Relaxed structures from a DFT study of the (112) twin boundary in β-Ga2O3

They can include metastable forms and reference structures, such as a clean host or a free molecule. Learned potentials proposed many of the starting structures, and made any amorphous part.

One form of the boundary (64 Ga and 96 O atoms), relaxed in r2SCAN:
160
Lattice="8.4086 0 0 0.0886 6.3134 0 2.0448 -0.7369 32.5815" pbc="T T T"
O 2.124 3.204 0.024
O 0.142 1.174 0.604
Ga 2.211 1.342 0.57
Ga 3.247 4.532 0.627
O 4.141 1.345 0.762
O 6.551 5.662 1.229
Ga 7.452 2.497 1.331
Ga 8.484 5.662 1.413
O 2.144 5.826 1.394
O 0.183 3.805 1.935
O 4.305 3.929 2
Ga 4.383 2.075 2.547
O 2.34 1.866 2.571
Ga 5.446 5.228 2.634
O 6.321 2.056 2.706
O 0.268 0.012 3.218
Ga 1.279 3.21 3.285
Ga 2.177 0.029 3.426
O 4.234 0.221 3.366
O 2.374 4.482 4.029
O 6.534 4.61 3.983
O 4.505 2.599 4.529
Ga 6.599 2.741 4.477
O 8.543 2.755 4.632
Ga 7.702 5.888 4.638
O 2.394 0.727 5.228
Ga 4.329 0.731 5.314
O 6.474 0.904 5.279
Ga 3.429 3.863 5.431
O 4.589 5.208 5.903
O 8.729 5.264 6.056
Ga 8.822 3.345 6.413
O 6.784 3.284 6.495
Ga 1.359 0.301 6.726
O 2.265 3.605 6.913
O 4.612 1.515 6.975
Ga 6.577 1.447 7.211
O 8.582 1.637 7.228
Ga 5.795 4.687 7.19
O 6.881 5.973 7.928
O 2.567 -0.083 8.12
O 4.69 4.031 8.467
Ga 3.754 1.326 8.619
Ga 2.794 4.331 8.686
O 5.592 1.487 9.218
O 7.55 3.333 9.492
O 2.942 2.661 9.623
Ga 6.599 0.007 9.747
Ga 5.774 3.292 9.919
O 1.496 4.873 10.093
O 5.593 5.112 10.546
Ga 8.758 3.566 10.804
O 7.832 0.325 11.033
O 3.222 0.532 10.981
Ga 1.335 0.21 11.058
Ga 3.307 2.398 11.649
O 5.256 2.539 11.59
O 1.296 2.185 11.698
Ga 4.407 5.615 11.809
O 7.68 4.134 12.288
O 3.238 4.262 12.273
Ga 6.496 2.87 12.927
Ga 7.507 5.962 12.879
O 1.082 -0.181 12.959
O 5.49 -0.286 13.148
O 3.126 1.721 13.52
O 7.553 1.504 13.666
Ga 1.197 1.705 13.72
Ga 2.253 4.806 13.723
O 5.424 3.441 14.314
O 1.1 3.531 14.33
Ga 4.272 2.127 14.893
Ga 5.326 5.279 14.912
O 7.382 5.468 14.913
O 3.381 5.284 15.077
O 9.353 0.983 15.512
O 5.357 0.821 15.695
Ga 7.421 0.998 15.705
Ga 8.458 4.161 15.7
O 3.216 2.734 16.285
O 7.326 2.842 16.296
Ga 2.084 1.416 16.881
Ga 3.121 4.579 16.877
O 5.185 4.755 16.887
O 1.189 4.593 17.069
O 7.16 0.293 17.505
O 3.16 0.109 17.668
Ga 5.216 0.298 17.67
Ga 6.27 3.449 17.688
O 9.442 2.046 18.251
O 5.118 2.135 18.267
Ga 8.289 0.77 18.858
Ga 9.345 3.872 18.861
O 2.989 4.073 18.915
O 7.416 3.855 19.061
O 5.052 5.863 19.433
O 9.46 5.758 19.623
Ga 3.035 -0.385 19.702
Ga 4.046 2.706 19.655
O 7.304 1.314 20.309
O 2.862 1.442 20.294
Ga 6.135 -0.039 20.773
Ga 7.235 3.178 20.933
O 9.246 3.391 20.884
O 5.286 3.038 20.991
O 2.71 5.252 21.548
Ga 9.207 5.367 21.523
O 7.32 5.044 21.6
Ga 1.784 2.011 21.778
O 4.949 0.465 22.035
O 9.046 0.704 22.488
Ga 4.768 2.284 22.662
Ga 3.943 5.57 22.834
O 7.6 2.916 22.958
O 2.992 2.243 23.09
O 4.95 4.09 23.363
Ga 7.748 1.246 23.895
Ga 6.788 4.251 23.962
O 5.852 1.545 24.114
O 7.975 5.66 24.462
O 3.661 -0.396 24.653
Ga 4.747 0.889 25.391
O 1.96 3.94 25.353
Ga 3.965 4.129 25.371
O 5.93 4.061 25.607
O 8.277 1.971 25.668
Ga 9.183 5.275 25.855
O 3.758 2.293 26.087
Ga 1.72 2.232 26.169
O 1.813 0.312 26.525
O 5.953 0.368 26.678
Ga 7.113 1.714 27.151
O 4.068 4.672 27.302
Ga 6.213 4.846 27.268
O 8.148 4.849 27.354
Ga 2.84 -0.311 27.944
O 1.999 2.822 27.949
Ga 3.943 2.835 28.104
O 6.037 2.977 28.053
O 4.008 0.966 28.598
O 8.168 1.094 28.553
O 6.308 5.355 29.216
Ga 8.365 5.548 29.155
Ga 9.263 2.367 29.297
O 10.274 5.565 29.364
Ga 5.096 0.349 29.947
O 4.221 3.52 29.876
Ga 6.159 3.502 30.035
O 8.202 3.71 30.01
O 6.237 1.647 30.581
O 10.359 1.771 30.647
O 8.398 -0.25 31.188
Ga 2.058 -0.085 31.169
Ga 3.09 3.079 31.251
O 3.991 -0.085 31.352
O 6.401 4.231 31.82
Ga 7.295 1.045 31.955
Ga 8.331 4.234 32.011
O 10.4 4.403 31.978
O 8.418 2.373 32.558

One form of the boundary (60 Ga and 90 O atoms), relaxed in r2SCAN:
150
Lattice="8.4086 0 0 0.0886 6.3134 0 2.3691 -0.8503 31.3399" pbc="T T T"
O 6.279 0.049 0.009
Ga 7.39 1.372 0.639
O 4.384 4.333 0.625
Ga 6.444 4.506 0.574
O 8.382 4.503 0.731
O 2.315 2.505 1.217
Ga 4.243 2.512 1.426
O 6.299 2.678 1.398
Ga 3.286 5.655 1.367
O 4.359 0.654 1.928
O 8.447 0.749 2.01
Ga 8.655 5.207 2.504
Ga 1.223 2.023 2.602
O 6.61 5.024 2.591
O 2.141 5.255 2.741
O 4.507 3.156 3.246
Ga 5.447 0.066 3.286
O 8.498 3.358 3.3
Ga 6.414 3.199 3.433
O 6.567 1.344 3.998
O 2.255 1.443 3.989
O 4.385 5.838 4.586
Ga 2.414 5.886 4.614
Ga 3.378 2.765 4.66
O 8.764 5.725 4.683
Ga 8.726 3.799 5.179
O 6.78 3.831 5.263
O 2.203 4.05 5.258
Ga 7.639 0.775 5.404
O 4.455 2.147 6.035
O 8.759 2.12 6.051
Ga 4.525 0.186 6.322
O 2.63 0.272 6.47
O 6.393 0.319 6.709
Ga 5.674 3.376 6.681
O 4.566 4.785 7.212
Ga 1.607 1.506 7.338
O 8.791 0.489 8.239
O 6.566 2.686 8.166
Ga 6.974 0.872 8.421
O 2.387 2.791 8.455
Ga 3.42 4.403 8.633
O 8.623 4.076 9.444
Ga 6.707 4.012 9.55
O 4.803 4.018 9.738
O 6.895 5.91 9.727
O 2.55 5.618 9.798
Ga 8.999 5.867 10.019
Ga 1.402 2.845 10.093
O 4.551 1.356 10.552
O 8.73 1.441 10.621
Ga 3.636 -0.023 11.199
Ga 4.493 3.027 11.316
O 6.633 3.361 11.381
O 2.529 3.199 11.485
O 8.601 5.29 11.89
Ga 7.689 1.956 12.052
O 4.712 4.995 12.17
Ga 6.724 5.151 12.29
O 2.432 0.56 12.555
O 6.502 0.709 12.675
Ga 2.308 2.399 13.235
Ga 1.405 5.592 13.25
O 4.362 2.61 13.305
O 8.79 2.412 13.444
O 6.47 4.415 14.003
Ga 5.461 1.311 14.072
O 2.443 4.27 14.074
Ga 4.496 4.462 14.098
O 8.653 -0.131 14.652
O 4.321 -0.006 14.658
O 2.174 1.906 15.249
Ga 8.541 1.715 15.252
Ga 7.636 4.885 15.333
O 6.611 1.708 15.443
O 4.255 3.755 15.897
Ga 3.23 0.578 16.007
O 8.692 3.557 16.091
Ga 2.326 3.748 16.088
O 6.545 5.469 16.682
O 2.213 5.594 16.688
Ga 6.37 1.001 17.242
O 4.396 1.049 17.337
O 8.424 1.194 17.266
Ga 5.406 4.153 17.268
O 2.076 3.052 17.896
O 6.504 2.854 18.035
Ga 9.462 -0.129 18.09
Ga 8.558 3.064 18.105
O 4.365 4.754 18.665
O 8.434 4.903 18.784
Ga 4.143 0.312 19.05
O 6.155 0.468 19.17
Ga 3.177 3.507 19.288
O 2.266 0.174 19.45
O 8.337 2.264 19.855
O 4.233 2.102 19.959
Ga 6.373 2.436 20.024
Ga 7.231 5.486 20.141
O 2.136 4.022 20.719
O 6.315 4.107 20.788
Ga 9.464 2.618 21.246
Ga 1.867 -0.404 21.321
O 8.316 -0.155 21.542
O 3.972 -0.447 21.613
O 6.064 1.445 21.602
Ga 4.16 1.452 21.79
O 2.244 1.387 21.896
Ga 7.447 1.06 22.707
O 8.479 2.672 22.885
Ga 3.893 4.591 22.919
O 2.076 4.974 23.101
O 4.301 2.777 23.174
Ga 9.259 3.957 24.002
O 6.3 0.678 24.128
O 4.473 5.144 24.631
Ga 5.192 2.087 24.659
O 8.236 5.191 24.87
Ga 6.341 5.277 25.018
O 2.108 3.343 25.289
O 6.412 3.316 25.304
Ga 3.227 4.689 25.936
O 8.664 1.413 26.082
O 4.087 1.632 26.077
Ga 2.14 1.664 26.161
Ga 8.452 -0.423 26.726
O 2.103 -0.262 26.657
Ga 7.488 2.698 26.68
O 6.481 -0.375 26.754
O 4.3 4.119 27.342
O 8.612 4.02 27.351
Ga 4.452 2.264 27.907
O 2.368 2.105 28.04
O 6.36 2.307 28.094
Ga 5.419 5.397 28.054
O 8.726 0.208 28.599
O 4.256 0.439 28.749
Ga 9.644 3.44 28.737
Ga 2.211 0.256 28.836
O 2.419 4.714 29.33
O 6.507 4.81 29.412
O 4.568 2.785 29.942
Ga 6.623 2.951 29.914
Ga 7.581 -0.192 29.973
O 8.551 2.959 30.123
O 2.484 0.96 30.609
O 6.482 1.13 30.715
Ga 3.476 4.091 30.701
Ga 4.422 0.957 30.766
O 4.588 5.414 31.331

One form of the boundary (60 Ga and 90 O atoms), relaxed in r2SCAN:
150
Lattice="8.4086 0 0 0.0886 6.3134 0 2.0877 -0.4409 30.6309" pbc="T T T"
O 5.414 2.148 0.241
Ga 7.349 2.15 0.418
O 0.998 2.331 0.39
Ga 6.417 5.303 0.361
O 7.46 0.301 0.974
O 3.15 0.415 1.01
Ga 3.336 4.877 1.549
Ga 4.282 1.734 1.62
O 1.283 4.681 1.59
O 5.268 4.866 1.719
O 7.611 2.794 2.238
Ga 8.648 6.026 2.344
Ga 1.118 2.848 2.43
O 3.173 3.041 2.365
O 1.278 1.002 3.024
O 5.295 1.09 3.009
Ga 5.562 5.555 3.49
Ga 6.55 2.27 3.635
O 3.468 5.398 3.581
O 7.482 5.636 3.678
O 1.329 3.527 4.23
O 5.365 3.623 4.209
Ga 3.252 3.587 4.331
Ga 2.414 0.478 4.399
O 7.563 1.674 5.071
O 3.302 1.885 5.158
O 5.58 5.927 5.447
Ga 7.886 6.097 5.56
Ga 8.745 2.974 5.706
O 1.404 6.129 5.774
Ga 5.668 4.092 5.998
O 7.535 4.292 6.017
O 3.533 4.228 6.256
Ga 5.419 0.722 6.925
Ga 3.217 2.453 7.135
O 5.439 2.596 7.107
O 1.328 2.692 7.246
Ga 2.522 5.535 7.203
O 7.14 0.267 7.379
O 3.642 0.597 7.427
O 7.455 3.72 8.672
O 1.431 5.265 8.699
O 3.624 3.156 8.826
Ga 7.307 5.563 8.949
Ga 5.559 3.319 8.962
Ga 0.831 3.419 8.956
O 5.449 5.24 9.144
Ga 1.363 0.427 10.149
O 7.878 0.455 10.122
O 3.213 0.655 10.145
O 1.404 2.381 10.327
O 5.428 2.471 10.598
Ga 3.406 2.512 10.668
Ga 4.499 5.722 10.678
O 3.32 4.388 11.235
O 7.609 4.41 11.27
Ga 6.637 3.045 11.905
Ga 7.527 6.13 11.946
O 1.164 0.014 12.041
O 5.486 -0.135 12.093
O 3.108 1.969 12.555
O 7.642 1.662 12.716
Ga 2.316 4.908 12.672
Ga 1.248 1.804 12.908
O 5.479 3.581 13.288
O 1.095 3.678 13.28
Ga 4.326 2.293 13.903
Ga 5.342 5.429 13.873
O 7.38 5.646 13.956
O 3.417 5.395 14.057
O 9.366 1.135 14.646
O 5.375 0.964 14.704
Ga 8.45 4.3 14.651
Ga 7.416 1.152 14.775
O 3.247 2.87 15.303
O 7.338 3.002 15.328
Ga 3.169 4.72 15.856
O 5.21 4.908 15.927
Ga 2.135 1.572 15.98
O 1.218 4.738 15.985
O 7.168 0.477 16.574
O 3.205 0.226 16.675
Ga 6.259 3.58 16.728
Ga 5.243 0.443 16.757
O 5.105 2.291 17.343
O 9.49 2.195 17.351
Ga 9.337 4.068 17.723
O 2.943 4.21 17.914
Ga 8.268 0.964 17.959
O 7.476 3.903 18.076
O 5.099 6.007 18.538
O 9.421 5.859 18.59
Ga 3.058 -0.257 18.685
Ga 3.948 2.827 18.726
O 2.976 1.462 19.361
O 7.265 1.484 19.396
Ga 6.086 0.15 19.953
O 5.157 3.401 20.033
Ga 7.179 3.361 19.963
O 9.18 3.492 20.304
O 7.372 5.217 20.486
O 2.707 5.418 20.509
Ga 9.222 5.445 20.482
O 5.136 0.632 21.486
Ga 3.278 0.31 21.682
Ga 9.754 2.454 21.675
Ga 5.026 2.553 21.669
O 6.961 2.716 21.805
O 9.154 0.608 21.932
O 3.13 2.152 21.959
O 6.943 5.275 23.204
O 3.445 5.605 23.252
Ga 8.063 0.338 23.428
O 9.257 3.181 23.385
O 5.146 3.276 23.524
Ga 7.368 3.419 23.496
Ga 5.166 5.151 23.706
O 7.052 1.644 24.375
O 3.05 1.581 24.614
Ga 4.917 1.781 24.633
O 9.18 -0.256 24.857
Ga 1.84 2.899 24.925
Ga 2.699 -0.225 25.071
O 5.005 -0.055 25.184
O 7.283 3.987 25.473
O 3.022 4.198 25.56
Ga 8.171 5.395 26.232
Ga 7.333 2.286 26.299
O 5.22 2.25 26.422
O 9.256 2.346 26.401
O 3.103 0.237 26.953
Ga 4.035 3.602 26.996
Ga 5.023 0.317 27.141
O 7.117 0.475 27.05
O 5.29 4.783 27.622
O 9.307 4.871 27.607
Ga 9.467 3.025 28.201
Ga 1.937 -0.154 28.287
O 7.412 2.832 28.266
O 2.974 3.079 28.393
O 5.317 1.007 28.912
O 9.301 1.191 29.04
Ga 6.303 4.138 29.011
Ga 7.249 0.996 29.082
O 7.435 5.458 29.621
O 3.125 5.572 29.657
O 9.586 3.541 30.241
Ga 3.235 3.722 30.213
Ga 4.168 0.57 30.27
O 5.171 3.725 30.389

One form of the boundary (60 Ga and 90 O atoms), relaxed in r2SCAN:
150
Lattice="8.4086 0 0 0.0886 6.3134 0 -3.3841 -0.6286 30.2602" pbc="T T T"
O 6.339 3.201 0.036
O 4.346 1.173 0.603
Ga 6.414 1.331 0.561
O 8.341 1.352 0.745
Ga 7.465 4.523 0.651
O 2.352 5.66 1.242
Ga 3.233 2.492 1.315
Ga 4.286 5.663 1.414
O 6.352 5.824 1.384
O 4.379 3.799 1.915
O 0.118 3.918 2.023
Ga 0.186 2.054 2.532
O 6.544 1.856 2.585
O 2.119 2.048 2.703
Ga 1.264 5.217 2.661
O 4.495 0.023 3.216
O 0.025 0.218 3.339
Ga 5.451 3.19 3.267
Ga 6.395 0.029 3.438
O 6.561 4.466 3.974
O 2.396 4.584 3.969
O 0.303 2.548 4.545
Ga 2.399 2.714 4.485
Ga 3.56 5.857 4.649
O 4.338 2.77 4.653
O 2.297 0.861 5.248
Ga 0.146 0.721 5.312
O 6.627 0.708 5.29
Ga 7.594 3.829 5.35
O 0.402 5.151 5.67
O 4.697 5.25 6.012
Ga 4.59 3.382 6.437
O 2.472 3.238 6.503
Ga 5.589 0.384 6.813
O 6.542 3.496 6.907
O 0.475 1.341 7.05
Ga 1.499 4.703 7.06
Ga 2.433 1.328 7.199
O 4.321 1.668 7.157
O 2.871 5.729 7.674
O 0.174 5.106 8.295
O 6.371 0.482 8.523
Ga 7.25 3.906 8.633
Ga -0.128 0.738 8.726
O 1.872 1.135 9.13
O 3.604 3.313 9.367
Ga 2.884 5.783 9.512
O -0.195 2.592 9.554
O 6.072 4.518 9.919
Ga 1.909 2.823 9.961
O 1.679 4.674 10.333
Ga 5.895 0.09 10.428
O -0.543 0.284 10.729
Ga 4.872 3.312 10.662
O 4.018 -0.044 10.767
O 5.931 1.907 11.32
Ga -0.472 2.138 11.541
O 1.497 2.111 11.624
Ga 0.584 5.33 11.612
O -0.56 3.983 12.13
O 3.871 3.834 12.169
Ga 3.757 5.691 12.661
O 5.756 5.878 12.752
Ga 2.722 2.595 12.898
O 1.804 5.706 12.927
O -0.7 1.415 13.342
O 3.782 1.194 13.503
Ga 6.805 4.559 13.525
Ga 5.803 1.343 13.576
O 5.716 3.211 14.138
O 1.593 3.18 14.22
Ga 0.436 1.844 14.731
Ga 1.496 5.04 14.714
O 3.58 5.151 14.757
O -0.448 5.019 14.879
O 5.561 0.666 15.381
O 1.533 0.533 15.503
Ga 3.617 0.645 15.546
Ga 4.677 3.841 15.529
O 3.52 2.505 16.041
O -0.602 2.474 16.122
Ga -1.692 1.126 16.735
Ga -0.69 4.341 16.684
O 1.332 4.491 16.757
O 5.813 4.27 16.918
O 3.31 -0.021 17.333
Ga 2.392 3.089 17.362
O -0.643 -0.193 17.508
Ga 1.357 -0.006 17.599
O 5.673 1.702 18.13
O 1.243 1.851 18.091
Ga 4.529 0.354 18.648
O 3.616 3.573 18.636
Ga 5.585 3.547 18.719
O -0.818 3.778 18.94
O 5.656 5.401 19.531
O 1.096 5.728 19.493
Ga 0.241 2.373 19.598
Ga -0.782 5.595 19.832
O 3.434 1.011 19.927
O -0.959 1.167 20.341
Ga 3.204 2.862 20.299
Ga 2.229 -0.098 20.749
O 5.308 3.093 20.707
O 1.509 2.372 20.893
O 3.241 4.55 21.13
Ga 5.241 4.947 21.534
Ga -2.137 1.779 21.627
O -1.257 5.203 21.737
O 4.939 0.579 21.965
O 2.242 -0.044 22.586
O 0.792 4.017 23.103
Ga 2.68 4.357 23.062
Ga 3.615 0.982 23.2
O 4.638 4.344 23.211
O -1.429 2.189 23.353
Ga -0.476 5.301 23.447
Ga 0.524 2.303 23.823
O 2.642 2.447 23.757
O 0.416 0.434 24.248
O 4.711 0.534 24.59
Ga -2.481 1.856 24.91
Ga 4.967 4.964 24.949
O 2.816 4.823 25.012
O -1.514 4.977 24.97
Ga 1.553 -0.172 25.611
O 0.775 2.914 25.607
O 4.811 3.136 25.715
Ga 2.714 2.971 25.775
O 2.717 1.101 26.291
O -1.448 1.219 26.286
Ga -1.282 5.656 26.822
O 5.088 5.467 26.921
Ga -0.338 2.495 26.994
O 0.619 5.662 27.044
Ga 3.849 0.468 27.599
O 2.994 3.636 27.558
Ga 4.927 3.631 27.728
O -1.431 3.828 27.675
O 4.996 1.766 28.237
O 0.734 1.886 28.345
Ga 0.827 0.022 28.846
O -1.239 -0.139 28.876
Ga 1.88 3.193 28.945
O 2.761 0.025 29.018
O -3.227 4.333 29.515
Ga -2.351 1.162 29.609
Ga -1.301 4.353 29.699
O 0.767 4.512 29.657
O -1.226 2.484 30.224
